Relaxed point defects in Cd5Li7GaGe3O16 (P1)

Each is one defect in a periodic cell, named by the atoms that it adds and removes. Nearby atoms may have rearranged, and its site needn't be the most stable one. Unless it was free, the lattice is the bulk crystal's, which may come from another functional.

One Li vacancy (Cd20Ga4Ge12Li27O64, charge +1), loosely relaxed in r2SCAN:
127
Lattice="6.677 0.0027 10.3589 6.7141 0.0062 -10.369 6.6721 11.1139 -0.0049" pbc="T T T"
O 13.366 10.07 -8.565
O 11.496 7.548 -8.537
O 10.291 4.971 -8.137
Cd 6.523 1.043 -7.783
Ge 10.089 6.713 -7.84
Li 11.673 9.339 -7.817
O 8.343 2.482 -7.499
O 8.241 3.398 -6.251
O 10.032 6.784 -6.056
O 11.951 9.153 -5.904
O 14.81 9.217 -5.86
O 10.209 1.041 -5.756
O 6.596 0.593 -5.587
O 13.35 6.358 -5.634
Ge 6.702 4.438 -5.53
Cd 10.128 4.645 -5.513
Li 8.36 7.369 -5.296
Cd 10.026 9.997 -5.275
Li 5.005 1.776 -5.171
Li 11.692 7.391 -5.244
Ge 13.345 9.945 -5.185
Cd 8.376 1.629 -4.838
O 6.959 4.246 -3.787
O 13.424 4.525 -3.41
O 8.574 7.361 -3.358
O 13.36 9.858 -3.41
O 4.797 1.877 -3.296
O 11.445 7.396 -3.334
O 15.34 7.38 -3.311
O 11.475 1.889 -3.216
O 10.049 4.812 -3.246
O 9.988 10.264 -3.08
O 16.755 10.208 -3.012
Cd 6.727 6.359 -2.83
O 8.499 1.757 -2.719
Li 5.037 3.629 -2.676
Li 8.479 3.706 -2.667
Li 11.743 3.703 -2.693
Ge 10.018 6.535 -2.732
Cd 13.379 6.661 -2.674
Li 8.375 9.224 -2.652
Li 11.59 9.221 -2.658
Cd 6.489 0.798 -2.563
Ga 3.386 0.922 -2.618
Li 15.104 9.243 -2.63
Ga 10.151 0.854 -2.474
O 9.997 6.656 -0.952
O 16.758 6.713 -0.884
O 3.514 1.041 -0.744
O 5.314 3.739 -0.705
O 12.006 3.742 -0.729
O 8.168 3.918 -0.743
O 11.885 9.22 -0.713
O 14.764 9.247 -0.685
O 8.122 9.302 -0.66
O 10.252 0.905 -0.636
O 14.854 4.027 -0.62
O 6.661 6.345 -0.584
O 13.316 6.425 -0.461
O 13.296 0.69 -0.412
O 6.537 0.63 -0.33
Cd 1.647 1.915 -0.323
Cd 8.399 1.822 -0.078
Cd 10.137 4.652 -0.057
Li 5.049 7.405 -0.128
Li 8.339 7.421 -0.148
Li 11.606 7.42 -0.136
Li 15.061 7.4 -0.127
Li 4.995 1.898 0.038
Li 11.721 1.865 -0.002
Ge 6.694 4.653 -0.043
Ge 13.31 4.704 0.018
Ge 6.667 10.037 0.027
Ge 13.311 9.972 0.014
Cd 3.465 4.682 0.077
Cd 16.742 9.918 0.052
Cd 10.035 10.095 0.063
O 6.729 4.563 1.723
O 13.136 4.649 1.759
O 11.349 7.519 1.818
O 15.325 7.465 1.809
O 13.282 9.897 1.79
O 4.689 2.045 1.938
O 11.422 1.951 1.864
O 8.544 7.492 1.856
O 8.44 1.893 2.143
O 9.959 4.901 2.129
O 16.676 10.288 2.205
O 9.795 10.58 2.201
Li 11.595 3.741 2.435
Cd 13.337 6.777 2.361
Cd 6.501 0.938 2.474
Li 5.125 3.789 2.55
Li 8.332 3.793 2.541
Cd 6.646 6.667 2.528
Ge 9.965 6.651 2.512
Li 11.552 9.325 2.546
Li 15.047 9.302 2.526
Ga 10.025 0.983 2.571
Li 8.313 9.36 2.568
Ga 3.346 1.192 2.804
O 11.934 3.586 4.35
O 10.019 6.732 4.294
O 10.147 1.015 4.434
O 11.916 9.136 4.439
O 14.756 9.184 4.447
O 5.344 3.674 4.523
O 8.161 3.902 4.505
O 13.447 6.177 4.536
O 6.555 0.6 4.729
Cd 10.14 4.667 5.069
Li 11.694 7.344 5.063
Li 8.353 7.384 5.121
Ge 13.325 9.956 5.13
Cd 8.336 1.828 5.199
Ge 6.679 4.635 5.196
Cd 10.042 9.972 5.187
Li 5.042 1.849 5.276
O 13.344 9.867 6.903
O 11.505 7.298 7.006
O 10.08 4.801 7.288
O 8.459 1.883 7.441
Cd 6.53 0.814 7.665
Li 8.361 3.833 7.735
Ge 10.053 6.546 7.714
Li 11.685 9.158 7.721
O 11.964 9.215 9.663

One Li vacancy (Cd20Ga4Ge12Li27O64, atomic moments summing to 0.9 μB), relaxed in r2SCAN:
127
Lattice="6.677 0.0027 10.3589 6.7141 0.0062 -10.369 6.6721 11.1139 -0.0049" pbc="T T T"
O 13.422 9.914 -8.639
O 11.485 7.412 -8.481
O 8.523 1.922 -8.264
O 10.124 4.828 -8.154
Cd 6.614 0.909 -7.902
Li 8.367 3.822 -7.811
Ge 10.048 6.597 -7.817
Li 11.802 9.21 -7.828
O 10.019 6.74 -6.04
O 8.168 3.909 -5.85
O 11.964 9.155 -5.898
O 14.8 9.22 -5.899
O 6.599 0.623 -5.648
O 13.33 6.365 -5.605
Cd 10.006 10.062 -5.594
Li 5.068 1.885 -5.19
Ge 6.687 4.666 -5.186
Cd 10.149 4.677 -5.249
Li 8.366 7.391 -5.218
Li 11.663 7.399 -5.239
Ge 13.363 9.987 -5.214
Cd 8.386 1.843 -5.137
O 6.704 4.519 -3.418
O 13.395 4.507 -3.402
O 13.361 9.899 -3.445
O 4.806 1.946 -3.314
O 8.58 7.384 -3.284
O 11.419 7.38 -3.323
O 15.279 7.404 -3.302
O 9.992 10.308 -3.323
O 11.458 1.915 -3.249
O 16.691 10.268 -3.088
O 10.04 4.828 -3.022
O 8.498 1.861 -2.928
Li 11.608 9.239 -2.784
Li 8.369 9.266 -2.755
Cd 6.546 0.876 -2.687
Ga 3.388 0.958 -2.713
Cd 13.348 6.644 -2.665
Li 15.087 9.271 -2.662
Li 5.043 3.713 -2.64
Li 11.736 3.703 -2.622
Li 8.355 3.786 -2.617
Cd 6.651 6.638 -2.648
Ge 10.007 6.574 -2.618
Ga 10.083 0.909 -2.549
O 3.513 0.896 -0.855
O 16.726 6.724 -0.867
O 10.003 6.71 -0.843
O 8.087 9.23 -0.759
O 11.901 9.158 -0.84
O 10.199 0.903 -0.68
O 5.294 3.717 -0.668
O 8.154 3.92 -0.671
O 14.855 3.946 -0.657
O 14.783 9.239 -0.712
O 12.019 3.748 -0.649
O 6.562 0.597 -0.462
O 13.32 6.391 -0.465
O 13.29 0.633 -0.446
O 6.629 6.357 -0.432
Cd 1.73 1.823 -0.1
Cd 8.35 1.814 -0.088
Li 4.98 7.393 -0.051
Li 8.33 7.398 -0.073
Li 11.665 7.398 -0.083
Li 15.035 7.388 -0.113
Ge 13.29 9.946 -0.067
Li 5.008 1.805 -0.041
Li 11.732 1.853 -0.025
Ge 6.659 4.633 0.011
Cd 3.44 4.683 0.006
Cd 10.139 4.657 -0.029
Ge 13.373 4.686 0.04
Ge 6.645 9.979 -0.045
Cd 10.036 9.962 0.002
Cd 16.654 9.93 0.166
O 15.339 7.312 1.744
O 13.165 9.851 1.683
O 6.691 4.501 1.776
O 13.404 4.637 1.804
O 4.805 1.892 1.86
O 11.545 2.036 1.868
O 8.579 7.403 1.876
O 11.412 7.411 1.859
O 8.478 1.877 2.135
O 10.023 4.84 2.179
O 9.96 10.297 2.153
O 17.008 10.433 2.282
Cd 6.568 0.788 2.461
Li 8.326 3.778 2.548
Li 11.785 3.807 2.545
Cd 6.674 6.608 2.547
Cd 13.416 6.88 2.537
Li 11.56 9.246 2.525
Li 8.372 9.261 2.528
Ga 3.372 0.988 2.565
Ga 10.123 1.152 2.578
Li 5.052 3.662 2.55
Ge 10.007 6.594 2.558
O 9.996 6.721 4.334
O 3.47 1.036 4.421
O 10.175 1.145 4.438
O 11.913 9.15 4.445
O 5.3 3.699 4.536
O 12.003 3.747 4.5
O 8.135 3.924 4.495
O 14.757 9.181 4.57
O 6.539 0.594 4.73
O 13.331 6.389 4.738
Cd 10.123 4.65 5.122
Li 8.334 7.4 5.129
Li 11.653 7.389 5.124
Cd 10.025 10.038 5.109
Li 4.986 1.837 5.205
Cd 8.282 1.842 5.153
Ge 6.652 4.636 5.204
Ge 13.302 9.958 5.175
O 11.413 7.405 7.049
O 13.275 9.903 6.952
O 10.019 4.838 7.331
O 8.464 1.889 7.355
Cd 6.532 0.887 7.684
Ge 9.996 6.585 7.731
Li 11.567 9.242 7.739
Li 8.335 3.796 7.756
O 11.868 9.192 9.693

One Li vacancy (Cd50Ga10Ge30Li69O160, charge -1), relaxed in r2SCAN:
319
Lattice="6.6907 11.1157 -10.3689 6.7375 -11.1032 -10.3691 -6.6677 -0.0018 -15.5409" pbc="T T T"
Cd 6.62 0.894 -33.791
O 5.339 -1.951 -31.836
O 6.662 0.618 -31.547
Li 5.069 -3.718 -31.159
Ge 6.742 -1.138 -31.136
Li 5.095 1.848 -31.107
Cd 3.513 4.655 -31.131
O 6.736 -1.22 -29.363
O 4.806 -3.708 -29.238
O 4.837 1.937 -29.221
O 3.394 -0.826 -28.979
O 3.41 -6.267 -28.931
O 3.382 4.84 -28.918
Ge 3.381 -4.515 -28.556
Li 5.009 -1.865 -28.603
Cd 6.603 0.89 -28.625
Ga 3.434 0.968 -28.538
Li 5.087 3.701 -28.539
Ge 3.347 6.588 -28.522
O 3.378 -4.375 -26.783
O 5.324 -1.96 -26.677
O 1.464 -1.887 -26.66
O 3.56 1.009 -26.685
O 3.352 6.712 -26.746
O 1.522 -7.178 -26.596
O 8.18 -1.898 -26.641
O 5.345 3.716 -26.566
O 1.501 3.901 -26.57
O 1.458 9.214 -26.619
O 6.626 0.605 -26.385
Cd 3.505 -6.427 -25.952
Li 1.703 -3.703 -26.018
Li 5.037 -3.716 -25.982
Cd 3.419 -1.109 -26.003
Ge 6.724 -1.149 -25.97
Li 1.695 7.398 -25.957
Cd 1.749 -9.261 -25.944
Cd 1.739 1.808 -25.923
Li 5.069 1.829 -25.907
Cd 8.409 1.823 -25.945
Cd 3.479 4.65 -25.941
O 0.013 -1.226 -24.183
O 6.733 -1.228 -24.2
O 0.006 9.889 -24.168
O 0.063 -6.577 -24.133
O 1.922 -3.688 -24.109
O 4.768 -3.708 -24.07
O 0.046 4.506 -24.118
O 6.722 4.516 -24.116
O 4.831 1.9 -24.011
O 1.928 7.398 -24.015
O 3.393 -6.244 -23.76
O 3.358 -0.851 -23.839
O 10.077 -0.821 -23.794
O 1.853 -9.209 -23.736
O 1.848 1.86 -23.715
O 8.52 1.877 -23.74
O 3.378 4.832 -23.729
Li -1.582 -7.405 -23.36
Ge 3.332 -4.486 -23.373
Cd 0.043 -4.445 -23.356
Li 4.986 -1.871 -23.446
Li 1.745 -1.844 -23.408
Li 8.451 -1.843 -23.394
Cd 6.594 0.849 -23.393
Cd -0.092 0.876 -23.42
Ga 10.119 0.971 -23.354
Li -1.612 3.69 -23.357
Li 5.076 3.676 -23.352
Cd 0.003 6.635 -23.36
Li 1.735 9.271 -23.395
Li 1.723 -7.301 -23.329
Ga 3.434 0.912 -23.324
Li 1.695 3.761 -23.332
Li 8.38 3.778 -23.345
Ge 3.347 6.581 -23.336
Cd 6.645 -4.392 -23.236
O 3.183 -4.342 -21.628
O 5.354 -1.888 -21.602
O 3.347 6.701 -21.56
O -1.398 -1.953 -21.462
O 3.56 0.895 -21.473
O 10.264 1.021 -21.501
O -1.309 -7.391 -21.394
O 5.362 -7.349 -21.392
O 1.548 -7.146 -21.37
O 1.452 -1.886 -21.446
O 8.2 -1.885 -21.441
O -1.35 3.717 -21.39
O 5.339 3.711 -21.382
O 1.496 3.883 -21.379
O 8.186 3.926 -21.393
O 1.452 9.208 -21.444
O -0.086 0.612 -21.172
O 6.662 0.614 -21.153
O -0.009 6.345 -21.152
O 6.906 -4.793 -21.114
O -0.046 -4.737 -21.148
O 6.658 6.361 -21.146
Cd 1.757 -9.231 -20.762
Li -1.685 -3.71 -20.773
Li 1.644 -3.702 -20.763
Li 8.457 -3.7 -20.777
Cd 3.476 -1.302 -20.759
Ge 6.715 -1.17 -20.787
Ge 0.009 -1.143 -20.76
Cd 10.119 -1.078 -20.78
Cd 1.757 1.771 -20.77
Cd 8.439 1.832 -20.757
Cd -3.221 4.651 -20.773
Li 1.688 7.394 -20.778
Li 4.996 7.384 -20.772
Ge 0.042 -6.456 -20.703
Ge 6.769 -6.498 -20.71
Cd 3.561 -6.272 -20.748
Li -1.637 1.843 -20.729
Li 5.056 1.801 -20.742
Ge 0.014 4.624 -20.701
Cd 3.468 4.64 -20.748
Ge 6.696 4.638 -20.702
O -0.001 -1.223 -18.984
O 6.71 -1.236 -19.006
O 4.834 -9.181 -18.85
O 0.041 -6.587 -18.936
O 6.756 -6.632 -18.942
O 4.817 1.929 -18.851
O 11.521 1.941 -18.857
O 0.027 4.516 -18.936
O 6.719 4.52 -18.936
O -1.929 -3.71 -18.842
O 1.907 -3.707 -18.819
O 8.658 -3.688 -18.832
O -1.88 1.934 -18.84
O 1.917 7.397 -18.84
O 4.755 7.396 -18.843
O 4.744 -3.651 -18.747
O 1.842 -9.226 -18.552
O -3.335 -0.828 -18.593
O 3.353 -0.838 -18.601
O 10.076 -0.818 -18.597
O 1.821 1.882 -18.559
O 3.345 10.281 -18.604
O 3.386 -6.249 -18.532
O 8.524 1.889 -18.545
O 3.365 4.837 -18.539
Cd 6.674 -4.443 -18.345
Cd -0.109 0.888 -18.252
Cd 6.588 0.868 -18.278
Ga 3.431 -10.144 -18.164
Li 5.085 -7.402 -18.19
Li 1.705 -7.318 -18.166
Cd -0.006 -4.465 -18.166
Li -1.719 -1.866 -18.21
Li 4.986 -1.861 -18.214
Li 11.689 -1.862 -18.225
Li 1.731 -1.841 -18.211
Li 8.435 -1.832 -18.224
Ga -3.285 0.968 -18.16
Ga 3.412 0.951 -18.179
Ga 10.119 0.975 -18.163
Li -1.624 3.703 -18.164
Li 5.068 3.693 -18.171
Li 8.377 3.787 -18.16
Cd -0.013 6.643 -18.18
Ge 3.335 6.587 -18.15
Cd 6.684 6.651 -18.183
Li 4.957 9.242 -18.216
Li 1.724 9.265 -18.219
Ge 3.345 -4.496 -18.127
Li 1.673 3.778 -18.149
O 10.076 -4.385 -16.39
O 3.331 6.716 -16.376
O 3.553 -10.103 -16.308
O 3.304 -4.401 -16.343
O -1.413 -1.961 -16.276
O 1.439 -1.894 -16.253
O 5.29 -1.938 -16.276
O 8.154 -1.873 -16.267
O -3.163 1.019 -16.304
O 3.529 1.011 -16.319
O 10.246 1.018 -16.309
O 5.27 9.147 -16.285
O 5.356 -7.395 -16.223
O 1.494 -7.2 -16.207
O -1.359 3.743 -16.194
O 5.335 3.731 -16.204
O 1.474 3.929 -16.194
O 8.184 3.93 -16.209
O -0.036 -4.752 -15.951
O 6.681 -4.742 -16.046
O -0.104 0.61 -15.998
O 6.608 0.619 -16.014
O -0.037 6.375 -15.98
O 6.655 6.37 -15.969
Li 5.069 -9.266 -15.562
Cd 3.49 -6.462 -15.591
Ge 6.714 -6.446 -15.571
Li -1.689 -3.72 -15.588
Li 1.664 -3.708 -15.581
Li 5.012 -3.722 -15.641
Li 8.382 -3.708 -15.649
Cd -3.298 -1.08 -15.595
Ge -0.011 -1.142 -15.577
Cd 3.389 -1.094 -15.615
Ge 6.698 -1.134 -15.588
Cd 10.104 -1.093 -15.621
Cd 1.699 1.828 -15.597
Li 5.044 1.843 -15.566
Cd 8.403 1.827 -15.6
Li -1.65 1.86 -15.551
Cd 3.46 4.652 -15.568
Li 1.663 7.395 -15.573
Li 4.988 7.389 -15.596
Cd 3.374 10.014 -15.601
Ge 0.012 -6.475 -15.514
Ge 6.695 4.648 -15.52
Ge -0.006 4.668 -15.492
O 6.732 -6.572 -13.799
O -0.01 -1.219 -13.802
O 6.7 -1.217 -13.812
O 6.71 4.523 -13.755
O 4.832 -9.177 -13.673
O -1.929 -3.715 -13.657
O 4.764 -3.71 -13.695
O 8.626 -3.702 -13.698
O -1.89 1.945 -13.66
O 4.806 1.93 -13.674
O 0.011 4.56 -13.732
O 4.731 7.396 -13.672
O 8.588 7.401 -13.656
O 1.914 -3.706 -13.644
O 1.876 7.384 -13.629
O 3.374 -6.272 -13.369
O -3.339 -0.82 -13.416
O 3.351 -0.834 -13.43
O 1.811 1.87 -13.391
O 8.508 1.882 -13.391
O 3.354 4.833 -13.361
Li 4.971 -1.868 -13.054
Li 8.433 -1.834 -13.063
Cd -0.125 0.896 -13.062
Cd 6.576 0.889 -13.07
Li 5.089 -7.402 -13.012
Li 8.38 -7.317 -13.008
Cd -0.006 -4.471 -12.991
Ge 3.349 -4.52 -12.991
Cd 6.696 -4.453 -13.039
Li -1.729 -1.868 -13.029
Li 1.724 -1.836 -13.031
Ga -3.292 0.975 -12.976
Ga 3.403 0.958 -12.991
Li -1.649 3.728 -12.986
Li 5.056 3.697 -12.992
Li 1.658 3.774 -12.977
Li 8.364 3.779 -12.983
Ge 3.311 6.584 -12.97
Cd 6.654 6.653 -12.999
Li 4.946 9.238 -13.035
O 3.354 -4.387 -11.213
O 3.37 6.706 -11.196
O -1.419 -1.977 -11.097
O 5.285 -1.961 -11.119
O 1.44 -1.898 -11.075
O -3.173 1.006 -11.123
O 3.543 0.986 -11.136
O 5.273 9.151 -11.103
O 5.35 -7.38 -11.039
O 5.324 3.719 -11.023
O 1.494 3.815 -11.022
O 6.632 -10.498 -10.821
O 6.664 -4.738 -10.825
O -0.121 0.593 -10.815
O 6.602 0.612 -10.823
O 6.663 6.359 -10.785
Li 5.077 -9.259 -10.378
Ge 6.708 -6.451 -10.358
Cd 3.484 -6.447 -10.408
Li 1.684 -3.718 -10.421
Li 5.011 -3.717 -10.426
Ge -0.018 -1.16 -10.397
Cd -3.305 -1.086 -10.415
Cd 3.395 -1.113 -10.422
Ge 6.687 -1.146 -10.417
Cd 1.706 1.75 -10.378
Li 5.043 1.836 -10.373
Li -1.668 1.867 -10.374
Cd 3.435 4.642 -10.404
Li 5.007 7.39 -10.412
Ge 6.673 9.968 -10.403
Ge 6.685 4.635 -10.343
O -0.011 -1.233 -8.621
O 1.92 -3.712 -8.479
O 4.767 -3.714 -8.493
O 4.804 1.919 -8.481
O 4.756 7.396 -8.485
O 3.374 -6.27 -8.193
O 3.35 -0.84 -8.24
O 1.806 1.856 -8.172
O 3.359 4.837 -8.187
Li 4.968 -1.871 -7.856
Cd -0.14 0.884 -7.878
Ge 3.348 -4.52 -7.8
Li 1.722 -1.844 -7.849
Ga 3.404 0.951 -7.79
Li 1.671 3.767 -7.803
Ge 3.331 6.588 -7.797
O 3.336 -4.395 -6.024
O 1.437 -1.901 -5.893
O 3.518 1.004 -5.935
O 1.468 3.907 -5.857
O -0.113 0.595 -5.631
Li 1.675 -3.716 -5.231
Ge -0.018 -1.158 -5.214
Cd 3.38 -1.096 -5.231
Cd 1.678 1.822 -5.225
O -0.018 -1.235 -3.439
O 1.788 1.879 -3.016
Li 1.713 -1.844 -2.664
Cd -0.142 0.879 -2.701
